Relaxed structures: Fm-3m NaI(100) on F-43m BP(100)

1 cell of NaI(100) on 2 of BP(100), with [01-1] along [001]; the film is strained by +0.3% and +0.3% in the plane and +0.1% along its normal. The learned potential PET-MAD placed the film on the substrate, for up to three pairs of terminations. DFT then relaxed up to 6 Å on each side of the interface, with the rest of the substrate held and the rest of the film rigid, and the same atoms of each slab alone.

The interface (20 B, 6 I, 6 Na and 20 P atoms), relaxed in r2SCAN+rVV10:
52
Lattice="3.201 3.201 0 -3.201 3.201 0 0 0 56" pbc="T T F"
P 0.001 4.794 7.146
B -1.128 4.801 8.615
B 1.129 4.803 8.619
P -1.6 3.201 9.595
P 1.602 3.201 9.593
B 0.001 0.044 10.749
B 0.001 3.156 10.75
P 0 1.599 11.9
P 0.001 4.801 11.861
B -1.601 1.601 13.012
B 1.601 1.601 13.012
P -1.6 3.201 14.144
P 1.6 3.201 14.144
B 0 0 15.275
B 0 3.201 15.275
P 0 1.601 16.407
P 0 4.802 16.407
B -1.601 1.601 17.539
B 1.601 1.601 17.539
P -1.6 3.201 18.671
P 1.6 3.201 18.671
B 0 0 19.802
B 0 3.201 19.802
P 0 1.601 20.934
P 0 4.802 20.934
B -1.601 1.601 22.066
B 1.601 1.601 22.066
P -1.6 3.201 23.198
P 1.6 3.201 23.198
B 0.004 0.011 24.331
B 0.004 3.191 24.331
P 0.02 4.802 25.434
P 0.001 1.601 25.493
B -1.54 4.802 26.564
B 1.565 4.803 26.64
P 1.597 3.143 27.76
P -1.604 3.261 27.76
B -0.012 0.455 28.761
B -0.012 2.747 28.761
P -0.453 1.601 30.147
I -1.453 4.801 32.758
Na -1.519 1.599 32.887
I -1.289 1.599 36.029
Na -1.283 4.8 35.991
Na -1.23 1.598 39.216
I -1.23 4.799 39.216
I -1.23 1.598 42.41
Na -1.23 4.799 42.41
Na -1.216 1.606 45.628
I -1.225 4.802 45.564
Na -1.221 4.804 48.663
I -1.221 1.601 48.835

The strained slab of Fm-3m NaI(100) alone (6 I and 6 Na atoms), relaxed in r2SCAN+rVV10:
12
Lattice="3.201 3.201 0 -3.201 3.201 0 0 0 30.24" pbc="T T F"
I -0.445 4.797 7.098
Na -0.446 1.596 7.27
Na -0.448 4.797 10.306
I -0.449 1.597 10.369
Na -0.453 1.594 13.523
I -0.453 4.795 13.523
I -0.453 1.594 16.717
Na -0.453 4.795 16.717
Na -0.438 1.602 19.936
I -0.448 4.798 19.871
Na -0.443 4.8 22.97
I -0.444 1.597 23.142

The interface (20 B, 6 I, 6 Na and 20 P atoms), relaxed in r2SCAN+rVV10:
52
Lattice="3.201 3.201 0 -3.201 3.201 0 0 0 53.76" pbc="T T F"
B 3.195 3.197 7.071
P -0.001 1.741 7.346
P 0.002 4.653 7.349
B -1.598 1.602 8.545
B 1.6 1.599 8.542
P -1.596 3.201 9.688
P 1.599 3.201 9.686
B 0 0 10.812
B 0.001 3.202 10.812
P 0 1.601 11.943
P 0 4.802 11.943
B -1.601 1.601 13.075
B 1.601 1.601 13.075
P -1.6 3.201 14.206
P 1.6 3.201 14.206
B 0 0 15.338
B 0 3.201 15.338
P 0 1.601 16.47
P 0 4.802 16.47
B -1.601 1.601 17.602
B 1.601 1.601 17.602
P -1.6 3.201 18.733
P 1.6 3.201 18.733
B 0 0 19.865
B 0 3.201 19.865
P 0 1.601 20.997
P 0 4.802 20.997
B -1.601 1.601 22.129
B 1.601 1.601 22.129
P -1.602 3.203 23.261
P 1.602 3.203 23.261
B 0 0.004 24.399
B 0 3.203 24.392
P -0.001 1.612 25.529
P -0.001 4.802 25.525
B -1.599 4.8 26.664
B 1.597 4.8 26.664
P -1.696 3.214 27.833
P 1.694 3.213 27.833
B -0.001 3.069 28.533
Na -0.003 5.732 30.237
I -0.004 2.417 30.857
I -0.012 5.906 33.904
Na -0.012 2.732 34.056
I -0.014 2.708 37.163
Na -0.014 5.91 37.163
Na -0.014 2.708 40.357
I -0.014 5.91 40.357
I -0.009 2.711 43.512
Na 0 5.917 43.576
Na -0.004 2.713 46.611
I -0.005 5.913 46.783
